Relaxed structures from a DFT study of a neutral Ca atom on Ga's site in H-covered GaN(0001)-2×2 with N adatoms

They can include metastable forms and reference structures, such as a clean host or a free molecule. Learned potentials proposed many of the starting structures, and made any amorphous part.

A slab (B3CaF9Ga59H15N63, net moment 1 μB), relaxed in r2SCAN+rVV10 with the first 45 atoms held:
150
Lattice="11.0051 0 0 -5.5026 9.5307 0 0 0 27.5" pbc="T T F"
F 0.544 0.077 6
F 2.546 1.078 6
F 7.915 2.021 6
F 6.047 3.254 6
F 8.049 4.255 6
F 2.412 5.198 6
F 0.545 6.431 6
F 2.546 7.432 6
F -3.091 8.375 6
B 1.834 0 6.457
B 7.337 3.177 6.457
B 1.834 6.354 6.457
H 7.337 0 6.987
H -0.917 1.588 6.987
H 4.586 1.588 6.987
H 1.834 3.177 6.987
H -0.917 4.765 6.987
H 4.585 4.765 6.987
H -3.668 6.354 6.987
H -0.917 7.942 6.987
H 4.585 7.942 6.987
N 1.834 0 7.997
N 7.337 0 7.997
N -0.917 1.588 7.997
N 4.586 1.588 7.997
N 1.834 3.177 7.997
N 7.337 3.177 7.997
N -0.917 4.765 7.997
N 4.585 4.765 7.997
N -3.668 6.354 7.997
N 1.834 6.354 7.997
N -0.917 7.942 7.997
N 4.585 7.942 7.997
Ga 3.668 0 8.635
Ga 9.171 0 8.635
Ga 0.917 1.588 8.635
Ga 6.42 1.588 8.635
Ga -1.834 3.177 8.635
Ga 3.668 3.177 8.635
Ga 0.917 4.765 8.635
Ga 6.42 4.765 8.635
Ga -1.834 6.354 8.635
Ga 3.668 6.354 8.635
Ga -4.585 7.942 8.635
Ga 0.917 7.942 8.635
N 3.673 0.002 10.576
N 9.175 0.001 10.568
N 0.915 1.597 10.582
N 6.416 1.585 10.576
N -1.827 3.176 10.576
N 3.667 3.178 10.567
N 0.916 4.758 10.577
N 6.413 4.771 10.582
N -1.837 6.351 10.568
N 3.676 6.353 10.577
N 0.916 7.945 10.583
N 6.416 7.937 10.577
Ga 1.833 0 11.216
Ga 7.341 0.005 11.223
Ga -0.916 1.591 11.235
Ga 4.584 1.59 11.226
Ga 1.837 3.179 11.238
Ga 7.339 3.177 11.214
Ga -0.914 4.762 11.224
Ga 4.58 4.764 11.234
Ga 1.839 6.346 11.217
Ga 7.334 6.356 11.232
Ga -0.923 7.943 11.222
Ga 4.586 7.939 11.227
N 7.35 0.01 13.161
N -0.919 1.591 13.177
N 4.581 1.595 13.161
N 1.845 3.185 13.18
N 7.341 3.178 13.163
N -0.914 4.763 13.161
N 4.57 4.758 13.176
N 1.845 6.338 13.17
N -3.67 6.359 13.175
N -0.931 7.938 13.16
N 4.584 7.939 13.165
N -3.671 9.529 13.165
Ga 3.668 0.01 13.81
Ga 0.923 1.597 13.811
Ga 6.411 1.592 13.805
Ga -1.831 3.186 13.826
Ga 0.907 4.758 13.831
Ga 6.406 4.763 13.795
Ga -1.833 6.338 13.814
Ga 3.683 6.356 13.834
Ga 0.918 7.942 13.753
Ga 6.41 7.949 13.824
Ga 3.683 9.524 13.824
Ga 3.673 3.167 13.856
N 3.677 0.01 15.749
N 0.93 1.613 15.732
N 6.409 1.589 15.745
N 6.387 4.765 15.718
N 0.917 7.946 15.667
N -1.829 3.198 15.777
N 3.684 3.151 15.811
N 0.89 4.761 15.789
N -1.836 6.325 15.761
N 3.694 6.363 15.799
N 6.397 7.949 15.775
N 3.695 9.516 15.772
Ga 1.825 6.376 16.314
Ga -0.903 7.933 16.326
Ga 1.834 9.519 16.327
Ga 1.828 0.027 16.388
Ga -0.887 1.598 16.404
Ga 7.317 3.196 16.356
Ga 7.315 6.336 16.358
Ga 4.603 1.558 16.49
Ga 1.838 3.173 16.462
Ga 4.586 4.747 16.454
Ga -0.931 4.766 16.495
Ga 4.594 7.954 16.501
N 1.81 6.471 18.219
N -0.867 7.89 18.223
N 1.813 9.496 18.224
N 10.067 1.613 18.288
N 7.267 3.232 18.261
N 7.301 6.293 18.26
N -3.643 9.516 18.27
N 1.899 3.299 18.358
N 4.581 4.757 18.411
N 4.638 1.498 18.537
N -0.947 4.776 18.677
N 4.596 7.966 18.681
Ga 9.065 0.155 18.992
Ga 6.578 1.576 18.98
Ga 9.035 3.044 18.999
Ga 1.027 4.864 18.954
Ga 3.583 6.295 19.003
Ga -1.931 6.486 19.013
Ga -4.4 7.926 18.994
Ga 0.895 7.992 18.971
Ga -1.877 9.345 18.955
Ga 3.679 3.158 19.109
Ga 6.412 4.773 19.054
Ca 0.962 1.626 19.493
N 8.212 1.583 20.257
N -2.723 7.928 20.253
N 2.335 5.513 20.412
H 0.863 8.041 20.549
H 6.519 4.787 20.625
H 3.5 2.958 20.682
H 1.989 6.15 21.135
H 8.118 1.582 21.27
H -2.675 7.871 21.267

A slab (B3CaF9Ga59H15N63, net moment 1 μB), relaxed in r2SCAN+rVV10 with the first 45 atoms held:
150
Lattice="11.0051 0 0 -5.5026 9.5307 0 0 0 27.5" pbc="T T F"
F 0.544 0.077 6
F 2.546 1.078 6
F 7.915 2.021 6
F 6.047 3.254 6
F 8.049 4.255 6
F 2.412 5.198 6
F 0.545 6.431 6
F 2.546 7.432 6
F -3.091 8.375 6
B 1.834 0 6.457
B 7.337 3.177 6.457
B 1.834 6.354 6.457
H 7.337 0 6.987
H -0.917 1.588 6.987
H 4.586 1.588 6.987
H 1.834 3.177 6.987
H -0.917 4.765 6.987
H 4.585 4.765 6.987
H -3.668 6.354 6.987
H -0.917 7.942 6.987
H 4.585 7.942 6.987
N 1.834 0 7.997
N 7.337 0 7.997
N -0.917 1.588 7.997
N 4.586 1.588 7.997
N 1.834 3.177 7.997
N 7.337 3.177 7.997
N -0.917 4.765 7.997
N 4.585 4.765 7.997
N -3.668 6.354 7.997
N 1.834 6.354 7.997
N -0.917 7.942 7.997
N 4.585 7.942 7.997
Ga 3.668 0 8.635
Ga 9.171 0 8.635
Ga 0.917 1.588 8.635
Ga 6.42 1.588 8.635
Ga -1.834 3.177 8.635
Ga 3.668 3.177 8.635
Ga 0.917 4.765 8.635
Ga 6.42 4.765 8.635
Ga -1.834 6.354 8.635
Ga 3.668 6.354 8.635
Ga -4.585 7.942 8.635
Ga 0.917 7.942 8.635
N 3.675 0.002 10.576
N 9.172 0.001 10.568
N 0.916 1.596 10.583
N 6.415 1.583 10.576
N -1.829 3.177 10.576
N 3.668 3.177 10.567
N 0.915 4.758 10.577
N 6.413 4.77 10.583
N -1.835 6.353 10.568
N 3.676 6.352 10.577
N 0.914 7.947 10.584
N 6.417 7.937 10.576
Ga 7.337 0.005 11.228
Ga -0.917 1.591 11.229
Ga 4.585 1.59 11.229
Ga 1.839 3.18 11.236
Ga 7.337 3.174 11.216
Ga -0.915 4.763 11.223
Ga 4.58 4.763 11.236
Ga 1.838 6.348 11.215
Ga 7.334 6.355 11.23
Ga -0.922 7.944 11.228
Ga 4.587 7.94 11.223
Ga -3.666 9.529 11.216
N 7.344 0.01 13.169
N 4.582 1.594 13.164
N 10.084 1.591 13.17
N 1.848 3.187 13.179
N 7.338 3.17 13.165
N -0.916 4.764 13.16
N 4.57 4.758 13.179
N 1.842 6.341 13.166
N -3.669 6.358 13.17
N -0.929 7.941 13.169
N 4.586 7.941 13.16
N -3.663 9.526 13.165
Ga 3.675 0.016 13.826
Ga 0.925 1.595 13.792
Ga 6.403 1.59 13.826
Ga -1.833 3.186 13.818
Ga 0.906 4.759 13.825
Ga 6.41 4.762 13.792
Ga -1.834 6.34 13.816
Ga 3.679 6.361 13.825
Ga 0.919 7.94 13.765
Ga 6.411 7.946 13.818
Ga 3.68 9.524 13.816
Ga 3.677 3.163 13.867
N 0.93 1.605 15.709
N 6.399 4.763 15.709
N 0.919 7.94 15.686
N 3.686 0.018 15.771
N 6.395 1.582 15.771
N 3.686 3.147 15.821
N -1.829 3.196 15.771
N 0.887 4.764 15.784
N -1.838 6.327 15.762
N 3.685 6.379 15.784
N 6.401 7.947 15.771
N 3.694 9.521 15.762
Ga 1.828 6.365 16.313
Ga -0.906 7.933 16.341
Ga 1.837 9.516 16.341
Ga 1.834 0.024 16.357
Ga -0.887 1.598 16.363
Ga 1.839 3.17 16.438
Ga 7.316 3.189 16.357
Ga 4.589 4.758 16.439
Ga 7.313 6.333 16.363
Ga -0.94 4.765 16.492
Ga 4.597 7.962 16.492
Ga 4.597 1.569 16.585
N -0.877 7.882 18.235
N 1.867 9.466 18.235
N 1.827 0.054 18.26
N -0.877 1.602 18.269
N 1.737 3.201 18.327
N 7.294 3.211 18.26
N 4.613 4.861 18.327
N 7.305 6.326 18.269
N 1.789 6.432 18.254
N 4.681 1.423 18.637
N -0.984 4.775 18.682
N 4.611 8.005 18.682
Ga 0.965 4.798 18.933
Ga 3.616 6.329 18.933
Ga 9.107 0.157 19.027
Ga 6.599 1.543 18.991
Ga 0.917 1.611 18.986
Ga 9.063 3.033 19.022
Ga 6.4 4.776 18.986
Ga -1.939 6.488 19.027
Ga -4.407 7.964 19.022
Ga 0.888 7.992 18.978
Ga -1.884 9.352 18.991
Ca 3.611 3.275 19.632
N 8.249 1.577 20.24
N -2.739 7.941 20.24
N 2.405 5.363 20.352
H 1.026 1.589 20.581
H 6.365 4.672 20.581
H 0.879 8.005 20.559
H 1.994 6.077 20.959
H 8.234 1.577 21.256
H -2.731 7.953 21.256

A slab (B3CaF9Ga59H15N63), relaxed in r2SCAN+rVV10 with the first 45 atoms held:
150
Lattice="11.0051 0 0 -5.5026 9.5307 0 0 0 27.5" pbc="T T F"
F 0.544 0.077 6
F 2.546 1.078 6
F 7.915 2.021 6
F 6.047 3.254 6
F 8.049 4.255 6
F 2.412 5.198 6
F 0.545 6.431 6
F 2.546 7.432 6
F -3.091 8.375 6
B 1.834 0 6.457
B 7.337 3.177 6.457
B 1.834 6.354 6.457
H 7.337 0 6.987
H -0.917 1.588 6.987
H 4.586 1.588 6.987
H 1.834 3.177 6.987
H -0.917 4.765 6.987
H 4.585 4.765 6.987
H -3.668 6.354 6.987
H -0.917 7.942 6.987
H 4.585 7.942 6.987
N 1.834 0 7.997
N 7.337 0 7.997
N -0.917 1.588 7.997
N 4.586 1.588 7.997
N 1.834 3.177 7.997
N 7.337 3.177 7.997
N -0.917 4.765 7.997
N 4.585 4.765 7.997
N -3.668 6.354 7.997
N 1.834 6.354 7.997
N -0.917 7.942 7.997
N 4.585 7.942 7.997
Ga 3.668 0 8.635
Ga 9.171 0 8.635
Ga 0.917 1.588 8.635
Ga 6.42 1.588 8.635
Ga -1.834 3.177 8.635
Ga 3.668 3.177 8.635
Ga 0.917 4.765 8.635
Ga 6.42 4.765 8.635
Ga -1.834 6.354 8.635
Ga 3.668 6.354 8.635
Ga -4.585 7.942 8.635
Ga 0.917 7.942 8.635
N 3.675 -0.001 10.576
N 9.175 0.001 10.569
N 0.909 1.595 10.579
N 6.419 1.583 10.576
N -1.824 3.177 10.577
N 3.668 3.179 10.568
N 0.912 4.764 10.577
N 6.419 4.775 10.58
N -1.836 6.351 10.569
N 3.673 6.358 10.577
N 0.916 7.945 10.579
N 6.415 7.933 10.577
Ga 7.341 0 11.227
Ga 4.587 1.588 11.232
Ga 10.084 1.59 11.241
Ga 1.83 3.181 11.227
Ga 7.341 3.178 11.21
Ga -0.916 4.765 11.232
Ga 4.585 4.771 11.227
Ga -3.667 6.359 11.241
Ga 1.837 6.35 11.225
Ga -0.917 7.94 11.226
Ga 4.587 7.942 11.232
Ga -3.671 9.528 11.21
N -3.68 9.522 13.149
N 4.584 1.588 13.166
N 10.073 1.587 13.19
N 1.824 3.185 13.16
N 7.348 3.182 13.151
N -0.919 4.766 13.173
N 4.583 4.776 13.16
N 1.841 6.341 13.181
N -3.661 6.364 13.19
N -0.919 7.926 13.158
N 4.585 7.942 13.173
N 1.848 9.524 13.16
Ga 0.923 1.587 13.794
Ga 6.426 1.588 13.822
Ga -1.837 3.189 13.84
Ga 3.664 3.18 13.828
Ga 0.905 4.76 13.841
Ga 6.417 4.757 13.795
Ga -1.823 6.345 13.844
Ga 3.678 6.359 13.84
Ga 0.915 7.944 13.793
Ga 6.408 7.949 13.839
Ga -1.841 9.522 13.817
Ga 3.67 9.516 13.845
N 0.932 1.593 15.719
N 6.558 1.592 15.704
N 3.603 3.296 15.708
N 6.415 4.757 15.72
N 0.914 7.957 15.719
N -1.905 9.409 15.7
N -1.803 3.213 15.8
N 0.871 4.785 15.801
N -1.824 6.314 15.802
N 3.683 6.399 15.8
N 6.379 7.932 15.8
N 3.708 9.501 15.804
Ga 1.835 0.002 16.391
Ga 7.35 0.013 16.388
Ga -0.885 1.597 16.375
Ga 1.838 3.195 16.388
Ga 7.344 3.18 16.392
Ga 4.584 4.773 16.392
Ga 7.325 6.335 16.376
Ga 1.825 6.386 16.376
Ga -0.916 7.944 16.39
Ga -0.914 4.772 16.549
Ga 4.59 7.948 16.549
Ca 4.59 1.593 16.857
N 7.281 0.008 18.314
N 1.866 0.052 18.316
N -0.864 1.593 18.277
N 1.867 3.133 18.314
N 7.281 3.178 18.316
N 4.613 4.719 18.317
N 7.312 6.312 18.278
N 1.811 6.402 18.278
N -0.889 7.997 18.315
N -0.916 4.769 18.716
N 4.587 7.946 18.716
Ga 9.083 0.153 19.048
Ga 0.926 1.591 19.028
Ga 9.083 3.027 19.049
Ga 1.092 4.767 19.049
Ga 6.415 4.759 19.031
Ga 3.581 6.204 19.05
Ga -1.92 6.507 19.049
Ga -4.411 7.945 19.05
Ga 0.913 7.952 19.028
N 4.587 1.592 19.335
Ga 6.574 1.589 19.287
Ga 3.591 3.312 19.286
Ga -1.911 9.398 19.283
N 8.311 1.589 20.314
N 2.722 4.816 20.314
N -2.78 7.895 20.313
H 0.896 1.594 20.605
H 6.432 4.787 20.607
H 0.932 7.928 20.605
H 8.384 1.589 21.327
H 2.686 4.879 21.327
H -2.814 7.833 21.326

A slab (B3CaF9Ga59H15N63, net moment 1 μB), relaxed in r2SCAN+rVV10 with the first 45 atoms held:
150
Lattice="11.0051 0 0 -5.5026 9.5307 0 0 0 27.5" pbc="T T F"
F 0.544 0.077 6
F 2.546 1.078 6
F 7.915 2.021 6
F 6.047 3.254 6
F 8.049 4.255 6
F 2.412 5.198 6
F 0.545 6.431 6
F 2.546 7.432 6
F -3.091 8.375 6
B 1.834 0 6.457
B 7.337 3.177 6.457
B 1.834 6.354 6.457
H 7.337 0 6.987
H -0.917 1.588 6.987
H 4.586 1.588 6.987
H 1.834 3.177 6.987
H -0.917 4.765 6.987
H 4.585 4.765 6.987
H -3.668 6.354 6.987
H -0.917 7.942 6.987
H 4.585 7.942 6.987
N 1.834 0 7.997
N 7.337 0 7.997
N -0.917 1.588 7.997
N 4.586 1.588 7.997
N 1.834 3.177 7.997
N 7.337 3.177 7.997
N -0.917 4.765 7.997
N 4.585 4.765 7.997
N -3.668 6.354 7.997
N 1.834 6.354 7.997
N -0.917 7.942 7.997
N 4.585 7.942 7.997
Ga 3.668 0 8.635
Ga 9.171 0 8.635
Ga 0.917 1.588 8.635
Ga 6.42 1.588 8.635
Ga -1.834 3.177 8.635
Ga 3.668 3.177 8.635
Ga 0.917 4.765 8.635
Ga 6.42 4.765 8.635
Ga -1.834 6.354 8.635
Ga 3.668 6.354 8.635
Ga -4.585 7.942 8.635
Ga 0.917 7.942 8.635
N 3.678 -0.001 10.572
N 0.915 1.596 10.586
N 6.419 1.583 10.576
N -1.83 3.179 10.572
N 3.667 3.177 10.573
N 0.916 4.758 10.581
N 6.416 4.771 10.583
N -1.835 6.356 10.568
N 3.676 6.355 10.576
N 0.914 7.947 10.583
N 6.414 7.935 10.574
N 3.668 9.527 10.566
Ga 7.338 0.002 11.229
Ga 4.588 1.586 11.223
Ga 10.08 1.59 11.222
Ga 7.339 3.174 11.214
Ga -0.918 4.765 11.223
Ga 4.582 4.769 11.232
Ga -3.669 6.357 11.229
Ga 1.838 6.351 11.216
Ga -0.919 7.944 11.231
Ga 4.586 7.94 11.229
Ga -3.663 9.523 11.206
Ga 1.836 3.181 11.252
N -3.654 9.508 13.146
N 7.345 0.006 13.17
N 4.593 1.582 13.157
N 10.061 1.588 13.155
N 1.84 3.185 13.206
N 7.34 3.171 13.166
N -0.928 4.769 13.157
N 4.579 4.773 13.173
N -3.665 6.363 13.17
N 1.845 6.353 13.164
N -0.924 7.94 13.175
N 4.586 7.944 13.172
Ga 3.672 0.011 13.816
Ga 0.904 1.562 13.774
Ga 6.416 1.588 13.818
Ga -1.828 3.187 13.816
Ga 3.695 3.165 13.843
Ga 0.895 4.785 13.837
Ga 6.422 4.766 13.785
Ga -1.833 6.348 13.823
Ga 3.672 6.362 13.831
Ga 0.92 7.943 13.785
Ga 6.412 7.944 13.824
Ga 3.674 9.523 13.829
N 0.812 1.404 15.635
N 6.456 4.775 15.707
N 0.798 4.932 15.747
N 0.909 7.978 15.707
N 3.679 0.026 15.784
N 6.448 1.577 15.778
N -1.816 3.198 15.784
N 3.872 3.156 15.752
N -1.858 6.372 15.781
N 3.677 6.368 15.804
N 6.392 7.907 15.786
N 3.653 9.488 15.789
Ga 10.091 1.559 16.359
Ga 7.337 3.195 16.369
Ga 4.647 4.764 16.367
Ga 7.323 6.339 16.38
Ga 1.803 6.405 16.367
Ga -0.9 7.951 16.368
Ga -3.694 9.517 16.359
Ga 1.828 9.512 16.38
Ga 4.64 1.583 16.453
Ga -0.948 4.809 16.453
Ga 4.589 7.947 16.485
Ca 1.807 3.132 16.564
N 1.829 0.063 18.281
N -0.858 1.615 18.281
N 7.321 3.219 18.279
N 4.619 4.763 18.304
N 7.312 6.322 18.29
N 1.816 6.381 18.304
N -0.872 7.949 18.279
N 1.82 9.493 18.29
N 4.599 7.965 18.721
N 4.618 1.588 18.792
N -0.932 4.792 18.791
N 1.79 3.098 18.85
Ga 9.091 0.157 19.05
Ga 6.438 4.768 19.025
Ga 3.613 6.257 18.979
Ga 0.911 7.958 19.025
Ga 6.604 1.592 19.065
Ga 9.093 3.053 19.056
Ga -1.922 6.514 19.064
Ga -4.408 7.951 19.051
Ga -1.901 9.4 19.057
Ga 0.837 1.448 19.206
Ga 3.688 3.302 19.159
Ga 1.017 4.844 19.16
N 8.27 1.597 20.268
N 2.769 4.797 20.348
N -2.75 7.96 20.269
H 6.418 4.748 20.603
H 0.904 7.931 20.602
H 0.651 1.127 20.732
H 8.276 1.588 21.284
H -2.761 7.96 21.284
H 2.7 4.676 21.358

A slab (B3CaF9Ga59H15N63, net moment 0.1 μB), relaxed in r2SCAN+rVV10 with the first 45 atoms held:
150
Lattice="11.0051 0 0 -5.5026 9.5307 0 0 0 27.5" pbc="T T F"
F 0.544 0.077 6
F 2.546 1.078 6
F 7.915 2.021 6
F 6.047 3.254 6
F 8.049 4.255 6
F 2.412 5.198 6
F 0.545 6.431 6
F 2.546 7.432 6
F -3.091 8.375 6
B 1.834 0 6.457
B 7.337 3.177 6.457
B 1.834 6.354 6.457
H 7.337 0 6.987
H -0.917 1.588 6.987
H 4.586 1.588 6.987
H 1.834 3.177 6.987
H -0.917 4.765 6.987
H 4.585 4.765 6.987
H -3.668 6.354 6.987
H -0.917 7.942 6.987
H 4.585 7.942 6.987
N 1.834 0 7.997
N 7.337 0 7.997
N -0.917 1.588 7.997
N 4.586 1.588 7.997
N 1.834 3.177 7.997
N 7.337 3.177 7.997
N -0.917 4.765 7.997
N 4.585 4.765 7.997
N -3.668 6.354 7.997
N 1.834 6.354 7.997
N -0.917 7.942 7.997
N 4.585 7.942 7.997
Ga 3.668 0 8.635
Ga 9.171 0 8.635
Ga 0.917 1.588 8.635
Ga 6.42 1.588 8.635
Ga -1.834 3.177 8.635
Ga 3.668 3.177 8.635
Ga 0.917 4.765 8.635
Ga 6.42 4.765 8.635
Ga -1.834 6.354 8.635
Ga 3.668 6.354 8.635
Ga -4.585 7.942 8.635
Ga 0.917 7.942 8.635
N 9.172 0.001 10.57
N 0.903 1.579 10.572
N 6.438 1.581 10.564
N -1.824 3.178 10.583
N 3.67 3.179 10.596
N 0.903 4.777 10.564
N 6.437 4.774 10.572
N -1.834 6.354 10.57
N 3.666 6.374 10.565
N 6.416 7.935 10.583
N 0.913 7.95 10.591
N -1.836 9.514 10.565
Ga 7.343 0.002 11.243
Ga 4.608 1.553 11.215
Ga 10.081 1.589 11.243
Ga 1.795 3.183 11.223
Ga 7.34 3.173 11.222
Ga -0.919 4.767 11.237
Ga 4.602 4.804 11.22
Ga 1.837 6.349 11.225
Ga -3.662 6.362 11.243
Ga -0.921 7.94 11.242
Ga 4.587 7.947 11.237
Ga -3.665 9.529 11.224
N 4.71 1.365 13.088
N 1.593 3.184 13.1
N 4.702 4.987 13.099
N 10.037 1.575 13.19
N 7.33 3.165 13.182
N -0.965 4.777 13.178
N 1.844 6.331 13.185
N -3.632 6.394 13.19
N -0.918 7.897 13.187
N 4.597 7.985 13.177
N -3.66 9.528 13.183
N 1.876 9.502 13.188
Ga 6.431 1.544 13.836
Ga 0.877 1.582 13.796
Ga 9.164 3.184 13.843
Ga 0.857 4.76 13.84
Ga 6.445 4.796 13.796
Ga 3.691 6.403 13.843
Ga 0.921 7.927 13.797
Ga 6.411 7.95 13.844
Ga -1.813 9.498 13.838
Ca 3.679 3.164 13.871
Ga -1.829 6.338 13.863
Ga 3.675 9.516 13.863
N 0.92 1.591 15.725
N 6.417 4.765 15.724
N 0.92 7.936 15.719
N 3.686 0.018 15.806
N 6.394 1.58 15.805
N -1.825 3.199 15.804
N 0.892 4.755 15.813
N -1.82 6.329 15.817
N 3.688 6.373 15.813
N 6.395 7.945 15.806
N 3.683 9.507 15.817
N 3.688 3.146 16.116
Ga 1.832 0.022 16.399
Ga -0.896 1.592 16.399
Ga 7.321 3.19 16.395
Ga 7.326 6.339 16.399
Ga 1.829 6.363 16.398
Ga -0.895 7.943 16.401
Ga 1.825 9.512 16.4
Ga 1.817 3.155 16.473
Ga 4.618 4.775 16.468
Ga 4.597 1.571 16.621
Ga -0.916 4.764 16.559
Ga 4.588 7.943 16.56
N 1.816 0.043 18.304
N -0.883 1.591 18.299
N 7.304 3.211 18.301
N 7.312 6.323 18.298
N 1.811 6.389 18.301
N -0.876 7.946 18.304
N 1.806 9.494 18.302
N 1.762 3.137 18.382
N 4.65 4.805 18.377
N -0.931 4.773 18.748
N 4.582 7.955 18.748
N 4.592 1.573 18.811
Ga 0.914 7.94 19.039
Ga 9.081 0.146 19.072
Ga 0.892 1.566 19.078
Ga 6.581 1.584 19.099
Ga 9.078 3.033 19.07
Ga 3.576 3.327 19.064
Ga 1.065 4.778 19.115
Ga 6.444 4.77 19.074
Ga 3.574 6.226 19.113
Ga -1.924 6.5 19.073
Ga -4.422 7.946 19.072
Ga -1.919 9.385 19.1
N 8.253 1.587 20.289
N 2.726 4.8 20.315
N -2.758 7.937 20.29
H 0.852 1.486 20.65
H 6.529 4.763 20.647
H 0.917 7.939 20.615
H 8.259 1.587 21.305
H 2.73 4.796 21.332
H -2.761 7.931 21.306

A slab (B3CaF9Ga59H15N63, net moment 1 μB), relaxed in r2SCAN+rVV10 with the first 45 atoms held:
150
Lattice="11.0051 0 0 -5.5026 9.5307 0 0 0 27.5" pbc="T T F"
F 0.544 0.077 6
F 2.546 1.078 6
F 7.915 2.021 6
F 6.047 3.254 6
F 8.049 4.255 6
F 2.412 5.198 6
F 0.545 6.431 6
F 2.546 7.432 6
F -3.091 8.375 6
B 1.834 0 6.457
B 7.337 3.177 6.457
B 1.834 6.354 6.457
H 7.337 0 6.987
H -0.917 1.588 6.987
H 4.586 1.588 6.987
H 1.834 3.177 6.987
H -0.917 4.765 6.987
H 4.585 4.765 6.987
H -3.668 6.354 6.987
H -0.917 7.942 6.987
H 4.585 7.942 6.987
N 1.834 0 7.997
N 7.337 0 7.997
N -0.917 1.588 7.997
N 4.586 1.588 7.997
N 1.834 3.177 7.997
N 7.337 3.177 7.997
N -0.917 4.765 7.997
N 4.585 4.765 7.997
N -3.668 6.354 7.997
N 1.834 6.354 7.997
N -0.917 7.942 7.997
N 4.585 7.942 7.997
Ga 3.668 0 8.635
Ga 9.171 0 8.635
Ga 0.917 1.588 8.635
Ga 6.42 1.588 8.635
Ga -1.834 3.177 8.635
Ga 3.668 3.177 8.635
Ga 0.917 4.765 8.635
Ga 6.42 4.765 8.635
Ga -1.834 6.354 8.635
Ga 3.668 6.354 8.635
Ga -4.585 7.942 8.635
Ga 0.917 7.942 8.635
N 0.914 1.593 10.62
N 6.418 1.583 10.581
N -1.837 3.19 10.568
N 3.685 3.179 10.56
N 0.907 4.774 10.568
N 6.416 4.771 10.583
N -1.835 6.355 10.573
N 3.674 6.353 10.581
N 0.914 7.948 10.583
N 6.41 7.921 10.568
N -1.811 9.529 10.568
N 3.659 9.518 10.56
Ga 7.332 0.002 11.234
Ga 4.585 1.587 11.225
Ga 10.047 1.59 11.228
Ga 1.854 3.212 11.228
Ga 7.334 3.175 11.217
Ga -0.916 4.763 11.225
Ga 4.586 4.77 11.234
Ga -3.666 6.352 11.234
Ga 1.837 6.355 11.217
Ga -0.916 7.94 11.234
Ga 4.587 7.942 11.225
Ga -3.647 9.494 11.21
N 9.839 1.587 13.119
N 1.96 3.391 13.119
N -3.543 9.313 13.107
N 4.575 1.589 13.176
N 7.295 3.179 13.173
N -0.912 4.757 13.176
N 4.608 4.799 13.182
N 7.357 6.316 13.182
N 1.853 6.391 13.173
N -0.894 7.906 13.182
N 4.59 7.952 13.176
N 1.793 9.528 13.182
Ca 0.919 1.585 13.811
Ga 6.399 1.59 13.821
Ga 3.705 3.207 13.815
Ga 9.126 3.193 13.809
Ga 0.927 4.812 13.81
Ga 6.421 4.764 13.792
Ga -1.823 6.335 13.826
Ga 3.678 6.372 13.821
Ga 0.918 7.94 13.793
Ga 6.429 7.897 13.809
Ga -1.8 9.5 13.809
Ga 3.624 9.514 13.815
N 6.42 4.765 15.719
N 0.917 7.942 15.719
N 3.688 0.016 15.796
N 6.393 1.589 15.795
N -1.831 3.203 15.796
N 3.688 3.161 15.799
N 0.893 4.775 15.796
N -1.821 6.331 15.798
N 3.682 6.377 15.795
N 6.396 7.934 15.796
N 3.672 9.505 15.799
N 0.917 1.589 16.055
Ga 10.026 1.589 16.426
Ga 1.865 3.231 16.427
Ga 7.316 3.195 16.385
Ga 4.612 4.775 16.385
Ga 7.331 6.327 16.384
Ga 1.829 6.381 16.385
Ga -0.891 7.934 16.384
Ga -3.637 9.477 16.427
Ga 1.813 9.512 16.384
Ga 4.586 1.588 16.519
Ga -0.917 4.766 16.519
Ga 4.585 7.941 16.519
N 1.818 0.028 18.33
N -0.885 1.589 18.329
N 1.818 3.15 18.33
N 7.313 3.214 18.294
N 4.629 4.768 18.293
N 7.317 6.316 18.293
N 1.815 6.393 18.294
N -0.874 7.941 18.293
N 1.81 9.495 18.293
N 4.585 1.589 18.753
N -0.917 4.765 18.753
N 4.586 7.943 18.752
Ga 0.917 1.589 19.038
Ga 6.42 4.766 19.029
Ga 0.917 7.943 19.029
Ga 9.076 0.13 19.081
Ga 6.58 1.589 19.06
Ga 9.077 3.048 19.081
Ga 3.603 3.324 19.081
Ga 1.077 4.783 19.082
Ga 3.588 6.215 19.06
Ga -1.915 6.494 19.059
Ga -4.426 7.926 19.081
Ga -1.899 9.385 19.081
N 8.247 1.589 20.286
N 2.755 4.772 20.287
N -2.748 7.936 20.286
H 0.917 1.589 20.614
H 6.42 4.766 20.606
H 0.917 7.943 20.606
H 8.252 1.588 21.303
H 2.753 4.768 21.303
H -2.75 7.94 21.303
